Relaxed structures from a DFT study of an O vacancy near the interface of amorphous Al2O3 on amorphous In3GaZn2O8

They can include metastable forms and reference structures, such as a clean host or a free molecule. Learned potentials proposed many of the starting structures, and made any amorphous part.

A periodic cell (Al104Ga20In60O315Zn40, charge +1, net moment 1 μB), relaxed in HSE06:
539
Lattice="11 11 0 -11 11 0 0 0 26.1985" pbc="T T T"
O 0.325 10.05 0.204
O 0.324 21.054 0.199
O -3.472 9.449 0.251
O 7.537 9.473 0.25
In -2.745 3.513 0.391
In -2.764 14.517 0.401
O -5.467 7.166 0.618
O 5.525 7.187 0.604
In 2.584 3.756 0.661
In 2.58 14.755 0.651
Zn -4.081 11.212 0.805
Zn 6.919 11.236 0.795
Zn -7.417 11.344 0.766
Zn 3.608 11.34 0.773
O -1.769 5.17 1.023
Ga -5.259 5.287 1.049
O -1.754 16.16 1.024
Ga -5.256 16.307 1.046
In 3.46 7.466 1.102
O 1.306 7.7 1.143
In -1.628 9.078 1.091
O -5.008 14.184 1.141
O 5.994 14.203 1.148
In 3.466 18.46 1.089
O 1.313 18.706 1.129
In -1.618 20.088 1.08
O 3.874 5.223 1.417
In 0.097 5.997 1.422
O 3.868 16.219 1.421
In 0.106 17.003 1.408
Zn 0.068 2.405 1.612
Zn 0.056 13.421 1.602
O -1.805 2.253 1.709
O -7.728 9.675 1.741
O 3.271 9.672 1.748
O -1.815 13.257 1.716
Zn -9.665 9.701 1.942
Zn 1.333 9.71 1.947
O -7.69 13.036 1.919
O 3.307 13.039 1.917
O 1.052 3.972 2.272
O 1.048 14.983 2.263
O -1.54 7.481 2.418
O -5.128 11.124 2.447
O 5.86 11.135 2.43
O -1.525 18.483 2.401
O -2.136 10.489 2.589
O 8.872 10.494 2.585
O -10.117 11.788 2.574
O 0.864 11.796 2.565
Zn -2.537 5.72 2.728
Zn -2.518 16.719 2.724
O -4.478 5.666 2.767
In -5.633 13.126 2.788
In 5.361 13.134 2.78
O -4.46 16.672 2.752
O -7.074 7.277 3.144
O 3.923 7.264 3.15
Zn 4.141 5.179 3.42
Zn 4.151 16.184 3.42
Zn -2.112 2.709 3.539
Ga -0.662 11.084 3.502
Ga 10.343 11.085 3.502
Ga -8.634 12.531 3.479
Ga 2.352 12.529 3.463
Zn -2.104 13.705 3.55
O 0.579 6.493 3.612
O 0.259 9.436 3.635
In 4.271 9.438 3.578
In -6.717 9.454 3.564
O 0.594 17.506 3.612
O 0.264 20.436 3.632
O 7.171 12.963 3.948
O -1.551 4.494 4.022
O -3.826 12.964 3.962
O -1.542 15.493 4.032
Ga -0.788 7.724 4.122
In 7.271 10.703 4.148
Ga -0.776 18.734 4.105
O -4.855 8.94 4.221
O 6.151 8.932 4.185
In -3.721 10.698 4.17
O -6.247 14.518 4.194
O 4.736 14.507 4.198
In 0.663 4.429 4.316
Zn 2.323 7.097 4.293
O 3.519 11.336 4.287
O -7.428 11.365 4.292
In 0.668 15.444 4.309
Zn 2.342 18.107 4.299
O -0.945 1.48 4.612
In -4.554 6.913 4.598
In 6.451 6.909 4.579
O -0.971 12.456 4.631
O 2.682 5.268 4.836
O 2.687 16.27 4.836
O 1.797 2.578 4.883
O 1.779 13.578 4.866
O -2.447 7.136 5.019
O -2.439 18.144 4.999
O -8.034 8.714 5.228
O 2.96 8.686 5.233
Zn 1.201 9.478 5.378
Zn 1.203 20.488 5.382
O -2.173 10.154 5.624
O 8.83 10.181 5.596
In -4.65 13.906 5.627
In 6.33 13.879 5.621
O -4.138 4.995 5.69
O -4.112 16.008 5.695
O -0.141 8.09 5.896
O -0.149 19.107 5.891
Zn -6.618 11.53 6.047
O -4.588 11.516 6.033
Zn 4.332 11.498 6.037
O 6.351 11.488 5.983
In -2.03 4.986 6.054
In -2.011 15.994 6.064
In 3.159 3.877 6.201
In 3.148 14.854 6.183
O 0.116 4.85 6.287
O -5.812 6.96 6.289
O 5.21 6.953 6.277
O 0.13 15.865 6.295
Zn 1.197 1.602 6.527
In -1.876 12.033 6.504
In 9.187 12.05 6.486
Zn 1.172 12.567 6.482
O -6.434 13.409 6.625
O 4.539 13.376 6.614
O -2.866 2.944 6.75
O -2.863 13.967 6.795
In -2.106 19.412 6.816
In -2.1 8.402 6.867
O 1.212 10.643 6.868
O -9.833 10.669 6.857
Zn 0.392 6.567 7.062
In 3.905 8.24 7.122
In -7.079 8.302 7.116
Zn 0.404 17.589 7.059
Zn -5.143 5.47 7.311
Zn -5.106 16.486 7.329
O -0.37 2.029 7.502
O -0.388 12.994 7.462
O -1.641 6.406 7.645
O -6.656 10.332 7.619
O 4.331 10.277 7.594
O -1.626 17.438 7.649
O 2.164 2.839 7.745
O 2.14 13.806 7.721
O 1.819 7.742 7.873
O 1.802 18.794 7.851
O -3.808 8.76 8.007
O 7.22 8.762 7.982
In -4.528 10.782 8.045
In 6.462 10.774 7.986
O 4.21 4.734 8.095
O 4.185 15.694 8.092
Ga 0.949 9.449 8.208
Ga 0.944 20.49 8.216
O 8.383 11.568 8.404
O -2.608 11.576 8.469
In 4.013 13.536 8.698
In -6.957 13.572 8.709
O -0.786 9.088 8.758
In 7.799 13.764 8.845
O -0.798 20.188 8.829
O -4.165 4.817 8.924
O 5.967 12.728 8.927
In -3.194 13.813 8.891
O -5.016 12.74 8.967
In 0.384 13.975 9.04
O -4.141 15.861 8.96
In 0.389 3.016 9.1
O 4.421 8.021 9.231
O -6.633 8.079 9.227
Zn -2.358 5.598 9.252
Zn -2.329 16.633 9.265
O -1.559 3.839 9.712
O -1.485 14.886 9.744
Zn 2.268 7.504 9.827
O 1.846 9.65 9.822
O -9.147 9.689 9.816
In 3.971 10.101 9.805
Zn 2.349 18.562 9.783
In -4.445 8.167 9.897
In 6.6 8.189 9.874
In -7.024 10.153 9.87
O -7.715 12.122 10.017
O 3.299 12.063 9.993
In 4.882 16.181 10.044
In 4.829 5.262 10.063
O 6.071 10.211 10.142
O -4.919 10.191 10.212
In 9.296 11.08 10.193
Ga -0.852 8.067 10.332
In -1.758 11.171 10.3
O -0.121 1.333 10.363
O 1.794 3.78 10.391
O -2.496 7.201 10.416
O -0.1 12.342 10.364
O 1.787 14.679 10.379
Ga -0.817 19.079 10.355
O -2.465 18.217 10.455
O 0.584 17.957 10.602
O 0.531 6.941 10.675
Zn -9.475 11.445 10.674
Zn 1.541 11.439 10.651
O -6.378 14.313 10.722
O 4.612 14.253 10.737
Zn 5.977 12.627 10.931
O 7.98 12.665 10.9
O -2.994 12.811 10.934
Zn -5.011 12.753 10.973
O 3.236 17.298 11.005
O 3.227 6.348 11.069
O -5.002 6.525 11.141
O 6.029 6.58 11.179
O -1.172 9.533 11.524
Ga -8.026 13.784 11.534
Ga 2.995 13.774 11.582
O -1.101 20.504 11.574
In 1.454 16.306 11.658
In -1.776 3.003 11.845
In 1.427 5.339 11.866
In -1.659 14.117 11.886
O -7.346 9.508 12.014
O 3.683 9.562 12.012
Zn -3.154 6.4 12.145
Zn -3.162 17.422 12.203
In -6.554 7.472 12.301
In 4.533 7.563 12.266
O -8.917 12.338 12.317
O 2.114 12.314 12.325
O -0.192 4.078 12.447
O -3.086 4.536 12.609
O -0.163 15.398 12.589
O -3.053 15.554 12.614
O -4.828 8.554 12.716
O 6.265 8.77 12.687
O -5.7 12.218 12.671
O 5.305 12.296 12.726
O 2.868 4.098 12.825
Zn -5.546 10.333 12.78
Zn 5.314 10.431 12.845
O 2.807 15.141 12.83
O -1.007 1.466 13.314
Ga -1.119 8.947 13.3
O -0.964 12.517 13.255
Ga -1.112 19.917 13.359
O -2.355 7.585 13.51
Ga 0.818 1.448 13.593
In 2.381 9.415 13.626
Ga 0.845 12.417 13.608
O -2.545 18.715 13.558
O 0.574 8.339 13.745
In -8.63 9.37 13.65
O 3.392 7.523 13.916
O 0.509 19.233 13.872
O 3.341 18.508 14.01
O 0.931 5.649 14.098
Al 7.303 9.019 14.097
Al -0.057 4.23 14.178
Ga -5.131 12.986 14.21
Ga 5.821 13.129 14.248
O -5.353 14.834 14.219
Al -3.519 4.242 14.29
O 5.607 14.956 14.253
Al -3.52 15.151 14.265
Al 0.045 15.248 14.319
Zn 3.812 4.409 14.361
Zn 3.738 15.521 14.384
O -9.773 10.897 14.519
O -3.329 13.367 14.455
O 7.631 13.446 14.508
In -3.929 8.515 14.586
O 8.928 9.95 14.606
O 1.283 10.912 14.556
O 0.922 2.877 14.738
O -4.659 10.479 14.654
O -1.596 9.951 14.802
O 6.266 10.294 14.754
O 0.92 13.81 14.771
O 1.128 16.499 14.849
O -1.579 4.505 15.047
Al 0.721 7.083 15
O -1.562 15.402 15.047
In -1.865 12.09 15.192
In 9.083 12.127 15.18
Al 0.631 18.131 15.271
O -3.76 5.699 15.371
O -3.742 16.59 15.363
Al 3.651 7.615 15.699
O 3.016 9.346 15.692
O -7.893 9.463 15.666
O 4.023 5.755 15.849
O -0.824 7.256 15.882
O 5.562 7.65 15.941
Al -7.389 7.692 15.883
O -5.419 7.675 15.923
O -5.779 12.549 15.935
O 5.215 12.556 15.942
O 3.944 16.816 15.897
Al -2.073 5.978 15.966
Al -2.087 16.806 15.979
O -1.007 18.182 15.982
O 1.955 6.927 16.235
Al -9.159 10.57 16.213
O 2.996 3.533 16.279
Al 5.755 5.809 16.317
Al -1.284 8.973 16.292
Al 1.783 10.501 16.262
Al 6.07 11.012 16.326
Al -4.856 11.053 16.284
O 2.937 14.546 16.274
Al -5.317 5.848 16.377
Al 1.215 2.654 16.498
Al 1.191 13.615 16.545
Al 2.183 16.259 16.538
O 1.893 18.148 16.468
O -2.963 8.454 16.596
O -0.648 2.065 16.659
Al 2.373 5.208 16.68
O -0.657 13 16.703
O 7.801 11.321 16.805
O -3.177 11.373 16.783
O 0.235 9.718 16.936
O 2.055 12.124 16.863
O -8.917 12.17 16.851
Al -6.486 13.849 16.949
In -1.584 20.111 16.856
O 0.643 4.324 17.038
Al 4.459 13.888 16.953
O 0.39 20.82 16.96
O 0.521 15.241 17.118
O -5.305 15.163 17.204
O 5.677 15.183 17.201
Al -1.258 3.58 17.377
O -5.498 9.844 17.38
O 5.319 9.885 17.444
Al -1.267 14.506 17.445
O -2.14 5.158 17.537
Al -4.507 8.256 17.483
Al 5.866 8.104 17.64
O -2.18 16.087 17.582
O 7.993 13.881 17.789
O -4.418 6.398 17.946
O -7.094 7.792 17.881
O -3.019 13.833 17.858
O -4.455 17.397 17.94
Al -3.784 4.468 18.087
O 4.004 7.797 18.051
Al -3.8 15.396 18.13
O 2.477 10.269 18.212
O -8.36 10.313 18.253
Al 7.874 12.239 18.341
O 2.455 16.317 18.336
O 2.545 5.331 18.436
Al -6.884 9.435 18.37
Al -3.114 12.176 18.352
Al 3.96 9.508 18.478
O 4.163 13.047 18.454
O -6.796 13.053 18.467
Al 0.764 9.623 18.681
Al -8.435 12.166 18.706
Al 2.508 12.154 18.709
Al 0.915 20.665 18.668
O 1.41 2.579 18.791
O 1.371 13.546 18.799
Al 2.662 17.971 18.838
Al 2.716 6.969 18.988
Al 1.066 15.375 19.031
Al 1.092 4.388 19.061
O 1.329 8.012 19.145
O -0.831 3.493 19.163
O -4.22 8.541 19.238
O 6.692 8.538 19.193
O -4.567 11.589 19.175
O 6.429 11.622 19.152
O -0.865 14.467 19.232
O 1.302 19.036 19.185
O -0.894 20.122 19.17
O -0.88 9.08 19.294
O 9.303 11.899 19.335
O 0.016 5.758 19.433
O -1.711 11.867 19.382
O -0.002 16.759 19.431
Al -0.13 1.866 19.533
O -10.253 11.211 19.577
O 0.715 11.189 19.609
Al -0.159 12.842 19.578
Al -3.823 6.812 19.678
Al -3.833 17.815 19.66
O -3.543 4.756 19.846
Al -1.601 5.045 19.932
Al -0.363 7.433 19.908
O -3.564 15.777 19.866
Al -1.614 16.055 19.92
Al -0.357 18.445 19.88
O -2.107 6.81 20.015
Al -5.934 12.568 19.985
Al 5.044 12.575 19.966
O -2.116 17.847 19.953
O -6.491 9.401 20.152
O 4.47 9.413 20.203
Al 9.474 10.38 20.238
Al -4.649 9.998 20.301
Al 6.332 10.013 20.287
Al -1.538 10.351 20.287
O -7.67 11.93 20.413
O 3.329 11.885 20.378
O 3.394 17.79 20.464
O 3.397 6.798 20.594
O 1.815 4.332 20.896
O -5.104 6.415 20.86
O 5.899 6.426 20.875
O 1.814 15.307 20.851
O 7.952 10.191 21.013
O -5.11 13.864 20.98
O 5.874 13.87 20.957
O -3.057 10.201 21.072
O 0.413 1.919 21.27
Al -6.227 7.784 21.255
Al 4.793 7.789 21.34
O 0.414 12.911 21.301
Al -4.901 15.668 21.336
Al 6.093 15.669 21.312
O -5.456 11.399 21.397
O 5.548 11.411 21.384
O -8.939 9.847 21.545
Al -7.228 10.525 21.477
Al 3.753 10.528 21.517
Al -10.071 11.206 21.468
Al 0.902 11.197 21.51
O -1.195 4.651 21.615
O 0.128 7.437 21.615
O 2.044 9.85 21.578
O -1.232 15.691 21.614
Al 2.898 16.521 21.571
O 0.078 18.475 21.6
Al 2.903 5.51 21.676
O 10.386 10.404 21.718
O -0.637 10.409 21.779
O -4.885 8.807 21.956
O 6.136 8.831 21.955
Al 1.343 3.113 22.082
Al 1.344 14.129 22.074
O 4.324 4.589 22.231
O 4.313 15.61 22.188
Al -4.516 12.701 22.316
Al 6.473 12.729 22.298
Al 1.662 8.171 22.406
Al 1.656 19.165 22.36
Al 0.07 5.768 22.516
Al 0.044 16.786 22.493
O -7.425 8.233 22.561
O 3.583 8.298 22.608
Al 7.53 9.608 22.631
Al -3.499 9.58 22.658
O -2.86 13.31 22.699
O 8.137 13.316 22.682
O 1.82 17.31 22.728
O -3.859 4.87 22.821
O 1.84 6.318 22.823
O -3.86 15.872 22.843
Al -2.21 4.127 22.973
O -8.277 13.423 23.015
O 2.725 13.451 23.013
Al -2.213 15.127 22.98
O 0.602 4.058 23.325
O -7.057 10.915 23.291
O 3.951 10.962 23.302
O 0.576 15.069 23.306
O -10.019 11.418 23.419
Al -0.587 20.998 23.419
O -2.088 8.892 23.484
Al -0.622 9.98 23.462
O 7.003 11.106 23.546
O 0.993 11.434 23.456
Al -6.889 14.397 23.526
Al 4.108 14.442 23.51
O -2.066 19.916 23.454
O -4.011 11.087 23.561
O -1.24 5.89 23.747
O -5.448 13.386 23.698
O 5.551 13.422 23.68
O -1.237 16.907 23.752
O 0.703 19.803 23.844
O 0.687 8.804 23.869
Al -8.388 11.858 23.873
Al 2.62 11.902 23.899
O -6.053 6.416 24.113
O 4.969 6.468 24.071
Al -4.501 5.754 24.235
Al -6.907 7.891 24.194
Al 4.097 7.926 24.232
Al 8.519 12.521 24.246
Al -4.492 16.781 24.245
Al -5.624 10.795 24.337
Al 5.39 10.828 24.339
Al -2.473 12.527 24.265
Al -1.811 7.371 24.423
Al -1.804 18.399 24.407
O 9.799 11.323 24.545
O -1.681 3.364 24.591
O -1.207 11.319 24.574
O -1.689 14.371 24.602
O -3.502 7.102 24.844
O -5.66 9.087 24.795
O 5.34 9.126 24.814
O -3.495 18.14 24.836
Al 0.056 3.819 24.96
Al 0.052 14.831 24.951
Al 0.495 0.586 25.35
O -7.015 14.378 25.308
O 3.982 14.399 25.296
O 2.774 19.041 25.337
O 2.77 8.053 25.358
Al 0.505 11.589 25.354
O -8.687 11.602 25.545
O -4.434 4.602 25.577
Al 0.966 8.399 25.63
O 2.324 11.624 25.57
O -3.566 12.788 25.649
O 7.439 12.797 25.639
Al -5.342 13.561 25.599
Al 5.669 13.61 25.584
O -4.426 15.648 25.601
Al 0.974 19.401 25.61
O 0.414 2.3 25.847
O -0.794 7.767 25.798
Al -4.506 8.204 25.814
Al 6.5 8.231 25.817
O -5.836 11.743 25.829
O 5.171 11.781 25.823
O 0.414 13.311 25.841
O -0.787 18.782 25.784
O 1 4.909 25.976
O 1.007 15.919 25.961
